Relaxed structures: PtNb2Te6

Sheets with different numbers of layers were taken from layered PtNb2Te6, stacked as in the bulk. Each sheet stands free in vacuum, and its atoms and in-plane lattice relaxed.

A sheet of PtNb2Te6 (C2/m), 1 layer, relaxed in r2SCAN+rVV10:
9
Lattice="10.2085 -0.0219 0 -0.6181 3.5203 0 0 0 17.2624" pbc="T T F"
Te 1.509 0.265 6.503
Te 7.537 3.138 7.045
Te 4.791 0.841 7.185
Nb 2.548 2.262 8.2
Pt 0 0 8.631
Nb 7.042 1.237 9.063
Te 4.799 2.657 10.077
Te 2.053 0.361 10.218
Te 8.081 3.233 10.759

A sheet of PtNb2Te6 (C2/m), 1 layer, relaxed in rVV10:
9
Lattice="10.3399 -0.0179 0 -0.6246 3.5572 0 0 0 17.2624" pbc="T T F"
Te 1.531 0.269 6.456
Te 7.627 3.173 7.008
Te 4.85 0.852 7.15
Nb 2.573 2.285 8.196
Pt 0 0 8.631
Nb 7.142 1.254 9.066
Te 4.865 2.688 10.113
Te 2.089 0.367 10.254
Te 8.185 3.271 10.806

A sheet of PtNb2Te6 (C2/m), 2 layers, relaxed in r2SCAN+rVV10:
18
Lattice="10.2456 -0.0165 0 -0.6185 3.5225 0 0 0 24.1003" pbc="T T F"
Te 1.51 0.265 6.534
Te 7.577 3.146 7.053
Te 4.802 0.843 7.2
Nb 2.559 2.265 8.219
Pt 9.624 3.505 8.658
Nb 7.053 1.238 9.059
Te 4.816 2.661 10.1
Te 2.064 0.362 10.236
Te 8.074 3.233 10.752
Te 0.187 1.848 13.349
Te 6.816 1.197 13.864
Te 3.445 2.42 14
Nb 1.826 0.321 15.041
Pt 8.883 1.56 15.442
Nb 5.701 2.817 15.882
Te 4.077 0.716 16.9
Te 0.684 1.936 17.047
Te 7.369 1.294 17.567

A sheet of PtNb2Te6 (C2/m), 2 layers, relaxed in rVV10:
18
Lattice="10.3922 -0.0102 0 -0.6251 3.5602 0 0 0 24.1003" pbc="T T F"
Te 1.516 0.266 6.465
Te 7.661 3.18 6.995
Te 4.853 0.852 7.143
Nb 2.575 2.287 8.188
Pt 9.745 3.546 8.635
Nb 7.142 1.254 9.039
Te 4.87 2.69 10.117
Te 2.087 0.366 10.241
Te 8.167 3.269 10.773
Te 0.216 1.873 13.327
Te 6.921 1.215 13.859
Te 3.512 2.452 13.983
Nb 1.865 0.327 15.062
Pt 9.03 1.586 15.465
Nb 5.808 2.855 15.912
Te 4.154 0.729 16.957
Te 0.721 1.962 17.105
Te 7.491 1.315 17.635
